Relaxed point defects in MnO2 (P42/mnm)

Each is one defect in a periodic cell, named by the atoms that it adds and removes. Nearby atoms may have rearranged, and its site needn't be the most stable one. Unless it was free, the lattice is the bulk crystal's, which may come from another functional.

One O vacancy (Mn32O63), relaxed in r2SCAN+U:
95
Lattice="-8.7739 0 5.7588 0 8.7739 5.7588 -17.5478 17.5478 11.5176" pbc="T T T"
Mn -2.186 2.193 1.441
O -3.052 1.335 2.877
O -1.351 3.057 2.887
O -3.554 3.516 4.314
O -5.258 5.22 4.314
Mn -2.215 6.559 4.323
O -5.773 3.001 5.759
Mn -4.399 4.375 5.759
O -7.432 5.715 5.759
O -3.087 5.687 5.759
O -5.723 7.426 5.759
O -1.417 7.357 5.759
Mn -0.032 8.742 5.759
Mn -4.383 8.769 5.759
O -7.936 3.494 7.187
O -9.623 5.245 7.199
Mn -10.96 6.588 7.203
Mn -6.581 6.574 7.199
O -7.923 7.912 7.196
O -3.54 7.913 7.203
O -9.636 9.625 7.196
O -5.24 9.625 7.191
O -11.825 5.723 8.624
Mn -8.761 8.787 8.635
Mn -4.394 8.769 8.635
O -11.826 10.109 8.641
O -7.427 10.121 8.604
O -10.125 11.831 8.631
O -5.701 11.847 8.567
Mn -8.779 13.154 8.635
O -10.11 7.437 8.659
Mn -13.147 13.174 8.655
Mn -6.528 11.02 10.014
O -12.314 7.913 10.073
O -7.857 7.974 10.074
O -14.014 9.625 10.085
O -9.573 9.69 10.074
Mn -15.357 10.965 10.102
Mn -10.959 10.967 10.076
O -12.296 12.311 10.087
O -7.936 12.268 10.089
O -14.01 14.025 10.087
O -9.623 14.018 10.077
Mn -6.581 15.348 10.078
O -16.216 10.106 11.518
O -11.802 10.096 11.518
O -14.493 11.828 11.518
O -10.119 11.834 11.518
Mn -13.153 13.169 11.518
Mn -8.775 13.167 11.518
O -16.226 14.52 11.518
O -11.813 14.508 11.518
O -14.488 16.203 11.518
O -10.11 16.211 11.518
Mn -13.155 17.547 11.518
Mn -8.779 17.543 11.518
Mn -15.357 10.965 12.933
O -12.296 12.311 12.949
O -14.01 14.025 12.949
O -14.053 18.386 12.946
O -16.696 12.307 12.95
O -18.409 14.008 12.962
Mn -15.355 15.362 12.959
O -16.631 16.748 12.961
O -12.303 16.699 12.958
O -18.347 18.464 12.961
Mn -10.974 19.74 12.957
Mn -15.302 19.793 13.022
Mn -13.147 13.174 14.38
O -20.599 14.497 14.411
O -16.213 14.496 14.394
O -18.884 16.211 14.377
O -14.49 16.197 14.405
Mn -13.168 17.543 14.4
Mn -17.535 17.561 14.4
O -16.201 18.895 14.431
Mn -17.553 21.927 14.4
O -14.475 20.621 14.468
Mn -19.734 15.361 15.832
O -21.077 16.699 15.836
O -16.697 16.686 15.839
O -22.827 18.386 15.848
O -18.41 18.399 15.839
Mn -19.747 19.74 15.837
O -16.696 21.081 15.844
O -18.409 22.782 15.832
O -20.607 18.889 17.276
O -18.896 20.598 17.276
Mn -17.552 21.938 17.276
O -21.101 21.064 18.721
O -22.806 22.768 18.721
Mn -19.762 24.107 18.712
O -23.264 24.971 20.148
O -24.987 23.27 20.159
Mn -24.129 24.136 21.594
